Relaxed surfaces of Ag2Cu2O3 (I41/amd)

Miller indices refer to the conventional cell with roughly a = 5.9 Å, c = 10.7 Å. A slab's termination, or an adsorbate's site, needn't be the most stable one. Unless it was free, the lattice is the bulk crystal's, which may come from another functional.

A (101) slab (24 Ag, 24 Cu and 36 O atoms), relaxed in r2SCAN with the first 28 atoms held:
84
Lattice="6.8046 0 0 -1.6372 10.5433 0 0 0 28.6284" pbc="T T F"
O 2.52 3.536 12.348
O 5.103 8.808 12.348
O 1.318 0.857 12.403
O 3.901 6.128 12.403
Cu 2.913 1.697 12.996
Ag 6.318 1.702 12.991
Cu 0.817 4.327 13.005
Cu 4.223 4.348 12.978
Ag 2.097 6.974 12.991
Cu 5.496 6.969 12.996
Cu 0.002 9.62 12.978
Cu 3.4 9.598 13.005
O 4.514 2.559 13.564
O 5.922 5.138 13.635
O 0.293 7.831 13.564
O 1.701 10.41 13.635
O 1.138 4.148 14.867
O 3.722 9.419 14.867
Ag 1.642 2.261 15.576
Ag 5.035 2.276 15.556
Cu -0.457 4.908 15.561
Ag 2.942 4.904 15.567
Ag 0.814 7.548 15.556
Ag 4.225 7.532 15.576
Ag -1.279 10.175 15.567
Cu 2.127 10.18 15.561
O 2.163 0.376 16.28
O 4.746 5.648 16.28
O -0.192 4.941 7.329
O 2.392 10.213 7.329
O 5.141 2.388 7.476
O 0.92 7.659 7.476
Ag 2.262 0.494 7.846
Ag 4.846 5.766 7.846
Cu 5.574 0.538 7.873
Cu 0.073 3.186 7.866
Cu 1.353 5.81 7.873
Cu 2.657 8.458 7.867
Cu 3.546 3.143 7.974
Cu -0.675 8.414 7.974
O 0.439 1.363 8.312
O 3.023 6.635 8.312
O 1.85 3.949 8.387
O 4.434 9.221 8.387
O 3.737 3.014 9.863
O -0.483 8.285 9.863
Ag 0.86 1.127 10.363
Cu 2.14 3.777 10.416
Ag 3.444 6.399 10.363
Cu 4.723 9.048 10.416
Ag 4.258 1.113 10.46
Ag 5.567 3.752 10.454
Ag 0.037 6.384 10.46
Ag 1.346 9.024 10.454
O 0.557 4.506 11.128
O 3.141 9.778 11.128
O -0.096 4.695 17.519
O 2.487 9.967 17.519
O 5.464 2.035 17.567
O 1.243 7.306 17.567
Ag 3.611 2.905 18.028
Ag -0.61 8.177 18.028
Cu 5.814 0.235 18.12
Cu 0.29 2.866 18.138
Cu 1.593 5.507 18.12
Cu 2.874 8.138 18.138
Cu 2.441 0.209 18.167
Cu 5.024 5.48 18.167
O 0.733 1.019 18.616
O 3.317 6.291 18.616
O 1.853 3.742 18.818
O 4.436 9.014 18.818
O 2.698 0.083 20.104
O 5.281 5.354 20.104
Cu 1.045 0.858 20.604
Cu 3.629 6.129 20.603
Ag 4.549 0.853 20.736
Ag 2.921 3.251 20.716
Ag 5.808 3.424 20.741
Ag 0.328 6.124 20.736
Ag -1.3 8.522 20.716
Ag 1.587 8.696 20.741
O 6.378 1.551 21.411
O 2.157 6.823 21.411

A (112) slab (16 Ag, 16 Cu and 24 O atoms), relaxed in r2SCAN:
56
Lattice="6.8046 0 0 0 8.2182 0 0 0 27.7912" pbc="T T F"
O 4.596 7.014 7.211
Ag 6.45 6.123 7.366
O 1.473 5.239 7.484
Cu 3.096 6.086 7.585
Ag 1.159 8.015 8.732
Ag 5.101 8.159 8.839
Cu 1.651 4.141 8.997
O 6.738 3.203 9.063
O 3.468 4.966 9.141
Cu 5.188 4.148 9.204
O 1.986 3.007 10.487
O 2.299 7.384 10.542
O 5.581 0.982 10.572
Ag 3.799 2.025 10.55
Cu 0.346 2.05 10.566
Cu 3.83 6.25 10.644
O 5.481 5.314 10.697
Ag 0.581 6.192 10.795
Cu 5.875 0.014 12.196
Cu 2.467 0.067 12.22
O 0.751 1.049 12.222
Ag 2.498 4.079 12.206
Ag 5.887 4.139 12.339
O 4.155 7.271 12.283
O 2.737 1.02 13.849
O 6.183 7.169 13.758
Ag 4.541 2.046 13.932
Cu 1.167 2.075 13.882
O 2.993 5.129 13.942
Ag 1.189 6.155 13.859
Cu 4.563 6.185 13.909
O 6.352 3.06 14.033
Ag 6.648 0.03 15.452
O 1.575 3.162 15.508
Cu 6.66 4.124 15.595
Cu 3.263 4.176 15.571
O 4.98 5.158 15.569
Ag 3.233 8.188 15.585
Ag 5.149 2.083 16.996
O 0.25 1.205 17.095
Cu 1.901 2.141 17.147
O 3.431 3.275 17.25
O 0.15 5.092 17.219
Ag 1.932 6.134 17.241
Cu 5.384 6.159 17.225
O 3.745 7.116 17.304
Cu 0.543 0.039 18.587
O 2.262 0.857 18.65
O 5.797 7.312 18.728
Cu 4.08 0.032 18.794
Ag 0.63 4.05 18.952
Ag 4.571 3.906 19.06
Cu 2.635 1.977 20.206
O 4.258 1.13 20.307
Ag 6.084 2.014 20.425
O 1.134 2.905 20.58

A (101) slab (24 Ag, 24 Cu and 36 O atoms), relaxed in r2SCAN with the first 28 atoms held:
84
Lattice="6.8046 0 0 -1.6372 10.5433 0 0 0 28.6123" pbc="T T F"
O 1.138 4.148 12.348
O 3.722 9.419 12.348
Ag 5.035 2.276 13.037
Cu -0.457 4.908 13.042
Ag 2.942 4.904 13.047
Ag 0.814 7.548 13.037
Ag -1.279 10.175 13.047
Cu 2.127 10.18 13.042
Ag 1.642 2.261 13.056
Ag 4.225 7.532 13.056
O 2.163 0.376 13.761
O 4.746 5.648 13.761
O 5.539 1.991 15.032
O -0.064 4.671 14.977
O 1.318 7.263 15.032
O 2.52 9.942 14.977
Cu 2.454 0.189 15.634
Cu 5.86 0.211 15.607
Cu 0.329 2.832 15.625
Ag 3.734 2.836 15.62
Cu 1.639 5.483 15.607
Cu 5.038 5.461 15.634
Ag -0.487 8.108 15.62
Cu 2.913 8.103 15.625
O 1.93 3.693 16.193
O 4.514 8.965 16.193
O 0.755 1.001 16.264
O 3.338 6.272 16.264
O 3.568 2.934 7.096
O -0.461 8.211 7.317
Ag 5.349 3.71 7.837
Ag 4.224 1.11 7.863
Ag 0.344 1.501 7.884
Cu 2.077 3.609 7.87
Ag 2.895 6.121 7.869
Ag 0.041 6.287 7.899
Ag 1.413 8.858 7.936
Cu 4.896 8.95 8.098
O 0.466 4.326 8.521
O 3.229 9.743 8.508
O 1.397 0.809 9.752
O 3.979 6.096 9.819
O 2.562 3.542 10.033
O 5.136 8.8 9.997
Cu 2.942 1.684 10.478
Cu 0.832 4.271 10.462
Cu 4.26 4.328 10.507
Ag 2.201 6.937 10.517
Cu 5.544 6.928 10.496
Cu 0.062 9.613 10.46
Cu 3.413 9.598 10.471
Ag 6.449 1.616 10.59
O 4.604 2.509 11.027
O 0.367 7.8 11.029
O 5.963 5.11 11.092
O 1.738 10.398 11.091
O 2.738 0.026 17.501
O 5.327 5.309 17.504
Cu 1.159 0.775 18.179
Ag 4.53 0.798 18.165
Ag 2.429 3.435 18.227
Ag 5.821 3.422 18.164
Ag 0.326 6.062 18.15
Cu 3.755 6.057 18.185
Ag 1.614 8.686 18.154
Ag 4.983 8.711 18.234
O 6.367 1.526 18.757
O 2.153 6.792 18.761
O 1.414 0.587 20.208
O 2.858 3.21 20.275
O 4.03 5.94 20.268
O 5.415 8.474 20.292
Cu 6.532 1.409 20.65
Cu 3.22 1.372 20.731
Cu 4.529 4.033 20.737
Ag 1.045 4.094 20.74
Cu -1.027 6.664 20.728
Cu 2.321 6.721 20.662
Cu 0.264 9.315 20.731
Ag 3.577 9.312 20.77
O 4.968 2.181 21.143
O 0.686 7.464 21.079
O -0.718 4.934 21.256
O 1.815 10.137 21.293

A (100) slab (32 Ag, 32 Cu and 48 O atoms), relaxed in r2SCAN with the first 48 atoms held:
112
Lattice="10.7185 0 0 0 11.7415 0 0 0 26.1287" pbc="T T F"
O 4.134 1.349 11.597
O 6.699 1.349 11.597
O 9.265 1.349 11.597
Ag 0.011 2.822 11.592
Cu 5.35 2.806 11.607
O 1.487 4.285 11.597
O 4.019 4.285 11.597
O 6.552 4.285 11.597
Ag 0.011 5.747 11.602
Cu 5.35 5.763 11.587
O 4.134 7.22 11.597
O 6.699 7.22 11.597
O 9.265 7.22 11.597
Ag 0.011 8.693 11.592
Cu 5.35 8.677 11.607
O 1.487 10.155 11.597
O 4.019 10.155 11.597
O 6.552 10.155 11.597
Ag 0.011 11.618 11.602
Cu 5.35 11.634 11.587
Ag 2.668 1.314 13.07
Cu 8.048 1.33 13.054
Cu 2.689 4.244 13.075
Ag 8.028 4.26 13.059
Ag 2.668 7.185 13.07
Cu 8.048 7.201 13.054
Cu 2.689 10.115 13.075
Ag 8.028 10.131 13.059
O 1.192 1.29 14.532
O 6.847 1.29 14.532
O 9.379 1.29 14.532
Ag 5.37 2.752 14.537
Cu 10.709 2.768 14.521
O 1.34 4.225 14.532
O 3.905 4.225 14.532
O 9.493 4.225 14.532
Ag 5.37 5.698 14.527
Cu 10.709 5.682 14.542
O 1.192 7.161 14.532
O 6.847 7.161 14.532
O 9.379 7.161 14.532
Ag 5.37 8.623 14.537
Cu 10.709 8.639 14.521
O 1.34 10.096 14.532
O 3.905 10.096 14.532
O 9.493 10.096 14.532
Ag 5.37 11.569 14.527
Cu 10.709 11.553 14.542
O 4.84 9.901 7.095
Ag 3.381 7.151 7.706
Ag 3.615 0.589 7.781
Cu 3.21 9.852 7.813
Ag 5.834 8.363 8.015
Cu 2.597 2.825 8.107
Ag 6.045 11.276 8.145
O 1.27 1.5 8.335
O 1.285 7.118 8.512
O 3.907 4.067 8.612
O 1.595 10.086 8.638
O 6.972 1.26 8.73
Cu 10.661 2.86 8.743
O 9.527 4.349 8.731
Ag 5.431 5.494 8.689
Cu 0.035 5.733 8.745
O 6.957 6.837 8.686
Cu 0.15 8.654 8.743
Cu 0.144 11.624 8.703
Ag 5.401 2.57 8.752
O 1.269 4.303 8.765
O 9.735 10.14 8.849
O 9.586 1.328 8.993
O 9.614 7.194 8.95
Cu 8.105 1.305 10.143
Cu 2.704 4.337 10.127
Ag 7.992 4.301 10.065
Cu 8.094 7.141 10.111
Ag 8.094 10.111 10.1
Cu 2.745 10.162 10.162
Ag 2.403 1.271 10.272
Ag 2.486 7.204 10.265
Ag 7.77 4.305 15.863
Ag 7.844 10.111 15.863
Cu 8.063 1.236 16.002
Cu 2.746 4.268 15.986
Ag 2.734 7.204 16.029
Cu 8.103 7.155 15.966
Cu 2.734 10.173 16.017
Ag 2.632 1.272 16.064
O 4.226 4.245 17.136
O 4.253 10.12 17.179
O 4.375 7.174 17.281
Ag 0.07 0.075 17.441
O 4.167 1.223 17.399
O 6.627 1.269 17.363
Cu 5.301 2.713 17.385
Ag 0.04 3 17.378
O 1.612 4.309 17.398
Cu 5.503 5.691 17.425
Cu 5.508 8.659 17.385
O 1.596 10.473 17.442
Cu 5.393 11.581 17.384
O 9.265 1.503 17.517
O 6.953 7.228 17.49
O 6.643 10.196 17.616
O 6.63 4.073 17.791
Cu 7.955 2.746 18.023
Ag 0.685 6.035 17.982
Ag 0.473 8.946 18.113
Cu 8.568 7.458 18.316
Ag 8.976 4.978 18.364
Ag 8.739 10.158 18.423
O 10.198 7.407 19.034

A (213) slab (40 Ag, 40 Cu and 60 O atoms), relaxed in r2SCAN with the first 54 atoms held:
140
Lattice="6.8046 0 0 -1.6372 25.5241 0 0 0 24.5211" pbc="T T F"
O 4.157 4.382 10.322
O -0.064 17.145 10.322
Cu 2.454 5.37 10.605
Cu 5.86 5.379 10.571
Ag 0.359 11.756 10.589
Cu 3.764 11.757 10.582
Cu 1.639 18.141 10.571
Cu 5.038 18.133 10.605
Cu -0.457 24.519 10.582
Ag 2.942 24.518 10.589
O 0.755 6.367 10.854
O 2.163 12.725 10.941
O 3.338 19.129 10.854
O 4.746 25.487 10.941
O 2.955 1.952 11.453
O 5.539 14.714 11.453
Ag 1.151 2.963 11.65
Ag 2.452 9.347 11.639
Ag 3.734 15.725 11.65
Ag 5.035 22.109 11.639
Cu 4.55 2.961 11.657
Ag 5.862 9.341 11.663
Cu 0.329 15.723 11.657
Ag 1.642 22.103 11.663
O 6.151 3.979 11.829
O 1.93 16.741 11.829
O 2.775 5.958 12.381
O 4.157 12.321 12.449
O 5.359 18.72 12.381
O -0.064 25.083 12.449
Cu 6.675 0.547 12.731
Cu 3.276 0.556 12.698
Cu 1.18 6.933 12.708
Ag 4.58 6.932 12.715
Cu 2.454 13.309 12.731
Cu 5.86 13.318 12.698
Ag 0.359 19.694 12.715
Cu 3.764 19.695 12.708
O 4.976 1.543 12.98
O 0.755 14.305 12.98
O -0.421 7.901 13.068
O 2.163 20.663 13.068
O 2.955 9.891 13.58
O -1.266 22.653 13.58
Ag -0.132 4.523 13.765
Ag 3.279 4.517 13.79
Ag 1.151 10.902 13.777
Cu 4.55 10.899 13.783
Ag -0.942 17.279 13.79
Ag 2.452 17.285 13.765
Cu 0.329 23.661 13.783
Ag 3.734 23.664 13.777
O -0.653 11.917 13.956
O 1.93 24.679 13.956
O 1.409 11.624 7.3
O 3.993 24.386 7.3
Ag 4.991 5.578 7.506
Ag -0.417 12.532 7.509
Ag 0.77 18.34 7.506
Ag 2.167 25.294 7.509
O 1.937 0.687 7.594
Cu 3.015 12.455 7.612
O 4.521 13.449 7.594
Cu -1.206 25.217 7.612
Ag 2.23 6.474 7.858
Ag 4.813 19.236 7.858
O 5.149 2.827 7.961
O 0.928 15.589 7.961
O -0.052 9.248 8.328
O 2.532 22.01 8.328
Ag 0.178 3.705 8.398
Ag 2.761 16.467 8.398
Cu 3.646 3.661 8.538
Cu 1.64 10.181 8.465
Cu -0.575 16.423 8.538
Cu 4.223 22.943 8.465
Cu 5.17 10.151 8.571
Cu 0.949 22.913 8.571
O 3.432 10.928 8.746
O -0.789 23.69 8.746
O 2.021 4.546 8.863
O 4.605 17.308 8.863
O 5.605 6.747 9.25
O 1.384 19.509 9.25
Ag 5.737 1.362 9.409
Ag 1.516 14.124 9.409
Ag 2.421 1.353 9.493
Cu 0.35 7.781 9.53
Ag 3.881 7.83 9.542
Ag 5.005 14.115 9.493
Cu 2.933 20.543 9.53
Ag -0.34 20.592 9.542
O 2.013 8.73 9.672
O 4.596 21.492 9.672
O 5.356 10.818 10.348
O 1.135 23.58 10.348
O 0.102 0.99 14.59
O 1.553 7.54 14.575
O 2.685 13.751 14.59
O 4.137 20.302 14.576
Ag 1.884 1.99 14.813
Cu 5.382 2.088 14.827
Cu 3.25 8.488 14.833
Cu 1.161 14.85 14.827
Ag 4.468 14.752 14.813
Cu -0.971 21.251 14.833
Cu -0.127 8.498 14.877
Cu 2.456 21.26 14.877
O 3.7 2.901 15.049
O 4.971 9.418 14.986
O -0.521 15.663 15.049
O 0.75 22.18 14.986
O 0.28 5.359 15.638
O 2.864 18.121 15.638
Cu 1.967 6.158 15.869
Ag 5.239 6.247 15.921
Cu 4.551 18.92 15.869
Ag 1.018 19.009 15.92
Ag 3.189 12.291 15.991
Ag -1.032 25.054 15.991
Ag 0.183 12.03 16.078
Ag 2.767 24.793 16.078
O 3.468 7.193 16.181
O -0.752 19.955 16.181
O 5.772 3.008 16.536
O 1.551 15.77 16.536
Cu 0.644 3.779 16.636
Cu 3.228 16.541 16.636
Cu 4.056 3.85 16.664
O 0.056 9.071 16.687
Cu -0.165 16.612 16.664
O 2.64 21.833 16.687
Cu 5.255 9.975 16.811
Cu 1.034 22.737 16.81
O 2.363 4.555 16.894
O 4.946 17.317 16.894
Ag 1.88 9.959 16.993
Ag 4.464 22.721 16.993
O 3.744 10.824 17.323
O -0.476 23.587 17.323
